Relaxed structures: Fd-3m TiW(110) [bcc (110)] on Pm-3m ErMg(110)

2 cells of TiW(110) on 3 of ErMg(110), with [001] along [1-11]; the film is strained by +2.4% and +2.4% in the plane and −2.6% along its normal. The learned potential PET-MAD placed the film on the substrate, for up to three pairs of terminations. DFT then relaxed up to 6 Å on each side of the interface, with the rest of the substrate held and the rest of the film rigid, and the same atoms of each slab alone.

The interface (15 Er, 15 Mg, 24 Ti and 24 W atoms), relaxed in r2SCAN+rVV10:
78
Lattice="3.7485 5.3012 0 -7.497 5.3012 0 0 0 38.4" pbc="T T F"
Mg -1.876 2.641 7.035
Mg -5.624 7.942 7.035
Mg -1.876 7.942 7.035
Er -3.749 5.29 7.189
Er -0.001 5.29 7.189
Er -3.749 10.592 7.189
Er -0.005 2.649 9.724
Er -3.753 7.95 9.724
Er -0.005 7.95 9.724
Mg -5.622 5.301 9.808
Mg -1.874 5.301 9.808
Mg 1.875 5.301 9.808
Er 0 0 12.458
Mg -1.874 2.651 12.458
Mg 1.874 2.651 12.458
Er -3.749 5.301 12.458
Er 0 5.301 12.458
Mg -1.874 7.952 12.458
Er -0.033 2.616 15.115
Er -3.727 2.68 15.115
Mg -1.848 5.31 15.081
Mg 1.809 5.284 15.06
Er -3.756 7.963 15.117
Mg -5.628 5.309 15.16
Er 3.525 5.084 17.752
Er -0.041 5.287 17.782
Er -3.657 5.572 17.785
Mg 1.56 2.537 17.889
Mg -1.9 2.694 17.885
Mg -1.58 8.085 17.907
Ti -0.053 1.507 20.33
Ti -3.808 4.08 20.364
W -0.994 4.144 20.417
W 1.775 4.107 20.397
W -2.008 6.607 20.424
Ti 0.813 6.648 20.405
W -4.708 6.797 20.444
Ti -2.914 9.292 20.435
W -1.942 2.756 22.497
Ti 0.874 2.755 22.525
W -5.702 5.408 22.519
W 2.729 5.414 22.506
W -1.041 8.044 22.509
Ti -2.909 5.388 22.552
Ti -0.089 5.394 22.562
Ti -3.842 8.044 22.563
Ti -0.096 1.42 24.698
Ti -3.837 4.062 24.705
W -1.031 4.056 24.716
W 1.794 4.094 24.717
W -4.789 6.704 24.722
W -1.951 6.734 24.717
Ti 0.856 6.742 24.694
Ti -2.894 9.386 24.695
W -1.96 2.752 26.882
Ti 0.849 2.751 26.881
W -5.708 5.402 26.882
Ti -2.899 5.401 26.881
Ti -0.089 5.397 26.88
W 2.721 5.394 26.881
Ti -3.838 8.048 26.88
W -1.028 8.045 26.881
Ti -0.094 1.413 29.057
Ti -3.843 4.064 29.057
W -1.024 4.071 29.099
W 1.788 4.07 29.099
W -4.773 6.721 29.099
W -1.96 6.721 29.099
Ti 0.854 6.729 29.055
Ti -2.895 9.379 29.055
W -1.968 2.728 31.105
W -5.717 5.378 31.105
W 2.739 5.402 31.108
W -1.01 8.053 31.108
Ti 0.836 2.72 31.267
Ti -2.912 5.371 31.267
Ti -0.067 5.42 31.263
Ti -3.815 8.071 31.263

The strained slab of Fd-3m TiW(110) [bcc (110)] alone (24 Ti and 24 W atoms), relaxed in r2SCAN+rVV10:
48
Lattice="3.7485 5.3012 0 -7.497 5.3012 0 0 0 24" pbc="T T F"
Ti -0.079 1.476 6.56
Ti -3.828 4.127 6.56
Ti 0.781 6.67 6.559
Ti -2.967 9.32 6.559
W 1.725 4.029 6.73
W -1.024 4.118 6.729
W -2.024 6.68 6.73
W -4.772 6.768 6.729
W -1.99 2.753 8.707
W -5.738 5.403 8.707
W 2.69 5.395 8.708
W -1.058 8.046 8.707
Ti 0.825 2.757 8.766
Ti -2.924 5.407 8.766
Ti -0.124 5.39 8.766
Ti -3.873 8.041 8.766
Ti -0.127 1.411 10.907
Ti -3.876 4.062 10.907
W -1.069 4.056 10.937
W 1.769 4.093 10.937
W -4.817 6.706 10.937
W -1.979 6.744 10.937
Ti 0.828 6.738 10.907
Ti -2.921 9.388 10.907
W -1.99 2.753 13.088
Ti 0.819 2.752 13.087
W -5.739 5.404 13.088
Ti -2.929 5.402 13.087
Ti -0.12 5.398 13.086
W 2.691 5.395 13.088
Ti -3.868 8.049 13.086
W -1.058 8.046 13.088
Ti -0.124 1.414 15.263
Ti -3.873 4.065 15.263
W -1.054 4.072 15.306
W 1.758 4.071 15.306
W -4.803 6.722 15.306
W -1.99 6.722 15.306
Ti 0.824 6.73 15.261
Ti -2.925 9.38 15.261
W -1.998 2.729 17.311
W -5.747 5.379 17.311
W 2.709 5.403 17.315
W -1.04 8.054 17.315
Ti 0.806 2.721 17.473
Ti -2.942 5.372 17.473
Ti -0.097 5.422 17.469
Ti -3.845 8.072 17.469
